Relaxed structures: Fd-3m TiW(111) [bcc (111)] on Fm-3m Ag(111)

3 cells of TiW(111) on 7 of Ag(111), with [11-2] along [2-31]; the film is strained by −1.7% and −1.7% in the plane and +1.8% along its normal. The learned potential PET-MAD placed the film on the substrate, for up to three pairs of terminations. DFT then relaxed up to 6 Å on each side of the interface, with the rest of the substrate held and the rest of the film rigid, and the same atoms of each slab alone.

The strained slab of Fd-3m TiW(111) [bcc (111)] alone (24 Ti and 24 W atoms), relaxed in r2SCAN+rVV10:
48
Lattice="-1.4434 7.5003 0 -5.7737 -5.0002 0 0 0 26.88" pbc="T T F"
Ti -5.781 -3.324 6.518
Ti -4.338 0.843 6.518
Ti -2.894 5.01 6.518
W -6.261 -0.826 7.545
W -1.931 0.008 7.545
W -4.818 3.341 7.545
W -3.855 -1.66 8.246
W -6.741 1.673 8.246
W -2.411 2.507 8.246
Ti -5.779 -3.326 9.228
Ti -4.336 0.841 9.228
Ti -2.892 5.008 9.228
Ti -6.257 -0.828 10.187
Ti -1.927 0.005 10.187
Ti -4.814 3.339 10.187
W -3.85 -1.662 11.116
W -6.737 1.672 11.116
W -2.406 2.505 11.116
W -5.775 -3.328 12.04
W -4.332 0.839 12.04
W -2.888 5.006 12.04
Ti -6.256 -0.827 12.973
Ti -1.926 0.006 12.973
Ti -4.813 3.339 12.973
Ti -3.851 -1.661 13.905
Ti -6.738 1.673 13.905
Ti -2.407 2.506 13.905
W -5.775 -3.328 14.838
W -4.332 0.839 14.838
W -2.888 5.006 14.838
W -6.257 -0.828 15.756
W -1.926 0.006 15.756
W -4.813 3.339 15.756
Ti -3.851 -1.66 16.671
Ti -6.737 1.673 16.671
Ti -2.407 2.506 16.671
Ti -5.774 -3.327 17.628
Ti -4.331 0.84 17.628
Ti -2.888 5.007 17.628
W -6.253 -0.831 18.622
W -1.923 0.003 18.622
W -4.81 3.336 18.622
W -3.846 -1.666 19.337
W -6.733 1.668 19.337
W -2.403 2.501 19.337
Ti -5.774 -3.326 20.36
Ti -4.33 0.84 20.36
Ti -2.887 5.007 20.36

The interface (35 Ag, 24 Ti and 24 W atoms), relaxed in r2SCAN+rVV10:
83
Lattice="-1.4434 7.5003 0 -5.7737 -5.0002 0 0 0 38.4" pbc="T T F"
Ag -5.772 -3.334 6.675
Ag -4.329 -0.834 6.675
Ag -1.442 -0.834 6.675
Ag -5.772 1.666 6.675
Ag -2.886 1.666 6.675
Ag -4.329 4.166 6.675
Ag -1.442 4.166 6.675
Ag -4.329 -2.504 9.034
Ag -5.773 -0.004 9.034
Ag -2.886 -0.004 9.034
Ag -4.329 2.496 9.034
Ag -1.442 2.496 9.034
Ag -2.886 4.996 9.034
Ag -1.442 7.497 9.034
Ag -5.774 -1.667 11.383
Ag -2.887 -1.667 11.383
Ag -4.33 0.833 11.383
Ag -1.443 0.833 11.383
Ag -5.774 3.333 11.383
Ag -2.887 3.333 11.383
Ag -1.443 5.834 11.383
Ag -1.416 -0.814 13.692
Ag -5.767 1.642 13.693
Ag -2.883 1.671 13.717
Ag -1.464 4.181 13.693
Ag -5.749 -3.315 13.778
Ag -4.32 -0.853 13.778
Ag -4.35 4.179 13.782
Ag -2.77 -0.001 16.049
Ag -1.49 2.593 16.049
Ag -5.823 -0.081 16.078
Ag -4.38 2.405 16.05
Ag -7.113 2.488 16.078
Ag -2.919 5.09 16.079
Ag -4.323 -2.503 17.02
Ti -4.266 0.364 18.256
Ti -1.067 1.107 18.253
Ti -3.301 3.511 18.253
Ti -2.266 -1.144 18.833
Ti -5.616 2.538 18.831
Ti -0.753 3.597 18.83
W -4.322 -2.502 19.969
W -2.881 1.663 20.072
W -1.434 5.83 20.061
W -4.838 -0.044 20.891
W -0.425 0.821 20.89
W -3.381 4.211 20.89
Ti -2.411 -0.821 21.763
Ti -5.269 2.498 21.766
Ti -0.969 3.316 21.764
Ti -2.88 1.664 22.747
Ti -4.324 -2.501 22.756
Ti -1.438 5.832 22.753
W -4.806 -0.002 23.656
W -0.476 0.831 23.656
W -3.363 4.165 23.656
W -2.4 -0.836 24.586
W -5.287 2.498 24.586
W -0.957 3.331 24.586
Ti -4.325 -2.502 25.519
Ti -2.881 1.665 25.519
Ti -1.438 5.831 25.519
Ti -4.806 -0.002 26.451
Ti -0.476 0.831 26.451
Ti -3.363 4.165 26.451
W -2.401 -0.836 27.372
W -5.288 2.497 27.372
W -0.958 3.331 27.372
W -4.326 -2.504 28.29
W -2.882 1.663 28.29
W -1.439 5.83 28.29
Ti -4.806 -0.002 29.204
Ti -0.476 0.831 29.204
Ti -3.363 4.165 29.204
Ti -2.399 -0.837 30.284
Ti -5.285 2.496 30.284
Ti -0.955 3.33 30.284
W -4.322 -2.504 30.996
W -2.879 1.663 30.996
W -1.436 5.829 30.996
W -4.807 -0.004 31.724
W -0.476 0.83 31.724
W -3.363 4.163 31.724

The strained slab of Fd-3m TiW(111) [bcc (111)] alone (24 Ti and 24 W atoms), relaxed in r2SCAN+rVV10:
48
Lattice="-1.4434 7.5003 0 -5.7737 -5.0002 0 0 0 26.88" pbc="T T F"
Ti -4.803 0.003 6.682
Ti -0.473 0.837 6.682
Ti -3.36 4.17 6.682
Ti -2.4 -0.831 7.576
Ti -5.287 2.503 7.576
Ti -0.957 3.336 7.576
W -4.325 -2.498 8.364
W -2.881 1.669 8.364
W -1.438 5.836 8.364
W -4.805 0.003 9.322
W -0.475 0.836 9.322
W -3.362 4.17 9.322
Ti -2.402 -0.829 10.269
Ti -5.289 2.504 10.269
Ti -0.959 3.337 10.269
Ti -4.322 -2.498 11.175
Ti -2.878 1.669 11.175
Ti -1.435 5.836 11.175
W -4.804 0.003 12.113
W -0.474 0.837 12.113
W -3.361 4.17 12.113
W -2.399 -0.83 13.043
W -5.286 2.503 13.043
W -0.955 3.337 13.043
Ti -4.323 -2.497 13.976
Ti -2.88 1.67 13.976
Ti -1.436 5.837 13.976
Ti -4.804 0.003 14.908
Ti -0.474 0.837 14.908
Ti -3.361 4.17 14.908
W -2.4 -0.831 15.828
W -5.287 2.503 15.828
W -0.957 3.336 15.828
W -4.324 -2.498 16.747
W -2.881 1.669 16.747
W -1.438 5.836 16.747
Ti -4.805 0.003 17.66
Ti -0.475 0.837 17.66
Ti -3.361 4.17 17.66
Ti -2.397 -0.832 18.74
Ti -5.284 2.502 18.74
Ti -0.954 3.335 18.74
W -4.321 -2.499 19.452
W -2.878 1.668 19.452
W -1.434 5.835 19.452
W -4.805 0.002 20.18
W -0.475 0.835 20.18
W -3.362 4.169 20.18

The interface (35 Ag, 24 Ti and 24 W atoms), relaxed in r2SCAN+rVV10:
83
Lattice="-1.4434 7.5003 0 -5.7737 -5.0002 0 0 0 38.4" pbc="T T F"
Ag -5.772 -3.334 6.602
Ag -4.329 -0.834 6.602
Ag -1.442 -0.834 6.602
Ag -5.772 1.666 6.602
Ag -2.886 1.666 6.602
Ag -4.329 4.166 6.602
Ag -1.442 4.166 6.602
Ag -4.329 -2.504 8.961
Ag -5.773 -0.004 8.961
Ag -2.886 -0.004 8.961
Ag -4.329 2.496 8.961
Ag -1.442 2.496 8.961
Ag -2.886 4.996 8.961
Ag -1.442 7.497 8.961
Ag -5.774 -1.667 11.31
Ag -2.887 -1.667 11.31
Ag -4.33 0.833 11.31
Ag -1.443 0.833 11.31
Ag -5.774 3.333 11.31
Ag -2.887 3.333 11.31
Ag -1.443 5.834 11.31
Ag -5.729 -3.357 13.604
Ag -1.472 -0.847 13.597
Ag -2.872 1.718 13.598
Ag -4.377 -0.868 13.696
Ag -5.705 1.642 13.708
Ag -4.324 4.172 13.746
Ag -1.44 4.236 13.708
Ag -2.92 0.094 15.832
Ag -1.338 2.488 15.854
Ag -1.497 7.424 15.853
Ag -4.361 -2.555 16.173
Ag -4.24 2.51 16.166
Ag -2.92 5.074 16.169
Ag -5.761 0.019 16.859
W -3.274 -0.885 18.292
W -6.194 2.639 18.293
W -2.014 3.346 18.297
W -2.313 5.882 18.945
W -5.319 -2.409 18.951
W -3.855 1.632 18.951
Ti -1.425 0.869 19.709
Ti -4.313 4.205 19.668
Ti -5.756 0.037 19.781
Ti -3.329 -0.813 20.837
Ti -6.229 2.559 20.839
Ti -1.929 3.364 20.838
W -5.279 -2.456 21.735
W -3.832 1.691 21.735
W -2.373 5.872 21.735
W -5.754 0.037 22.633
W -1.425 0.869 22.63
W -4.31 4.203 22.628
Ti -3.349 -0.797 23.587
Ti -6.236 2.537 23.587
Ti -1.906 3.37 23.587
Ti -5.274 -2.464 24.519
Ti -3.831 1.703 24.519
Ti -2.387 5.87 24.519
W -5.755 0.036 25.451
W -1.425 0.87 25.451
W -4.312 4.203 25.451
W -3.349 -0.797 26.382
W -6.236 2.537 26.382
W -1.906 3.37 26.382
Ti -5.274 -2.463 27.292
Ti -3.831 1.703 27.292
Ti -2.387 5.87 27.292
Ti -5.757 0.036 28.225
Ti -1.427 0.869 28.225
Ti -4.314 4.203 28.225
W -3.352 -0.798 29.172
W -6.238 2.536 29.172
W -1.908 3.369 29.172
W -5.274 -2.464 30.144
W -3.83 1.703 30.144
W -2.387 5.87 30.144
Ti -5.758 0.032 30.919
Ti -1.427 0.866 30.919
Ti -4.314 4.199 30.919
Ti -3.36 -0.801 31.795
Ti -6.247 2.533 31.795
Ti -1.916 3.366 31.795

The strained slab of Fd-3m TiW(111) [bcc (111)] alone (24 Ti and 24 W atoms), relaxed in r2SCAN+rVV10:
48
Lattice="-1.4434 7.5003 0 -5.7737 -5.0002 0 0 0 26.88" pbc="T T F"
W -3.34 -0.79 6.712
W -6.227 2.544 6.712
W -1.898 3.377 6.711
W -5.269 -2.456 7.442
W -3.825 1.711 7.442
W -2.381 5.878 7.442
Ti -5.75 0.045 8.144
Ti -1.419 0.878 8.144
Ti -4.306 4.211 8.143
Ti -3.342 -0.789 9.225
Ti -6.229 2.544 9.225
Ti -1.899 3.378 9.225
W -5.264 -2.456 10.132
W -3.821 1.71 10.132
W -2.377 5.877 10.132
W -5.747 0.045 11.026
W -1.417 0.878 11.026
W -4.304 4.212 11.026
Ti -3.342 -0.788 11.972
Ti -6.229 2.546 11.972
Ti -1.899 3.379 11.972
Ti -5.267 -2.454 12.904
Ti -3.823 1.712 12.904
Ti -2.38 5.879 12.904
W -5.748 0.046 13.836
W -1.418 0.879 13.836
W -4.304 4.213 13.836
W -3.342 -0.788 14.766
W -6.229 2.546 14.766
W -1.899 3.379 14.766
Ti -5.267 -2.454 15.676
Ti -3.823 1.713 15.676
Ti -2.38 5.88 15.676
Ti -5.75 0.045 16.609
Ti -1.42 0.878 16.609
Ti -4.307 4.212 16.609
W -3.344 -0.788 17.557
W -6.231 2.545 17.557
W -1.901 3.378 17.557
W -5.266 -2.455 18.529
W -3.823 1.712 18.529
W -2.379 5.879 18.529
Ti -5.75 0.042 19.303
Ti -1.42 0.875 19.303
Ti -4.307 4.209 19.303
Ti -3.352 -0.792 20.179
Ti -6.239 2.542 20.179
Ti -1.909 3.375 20.179
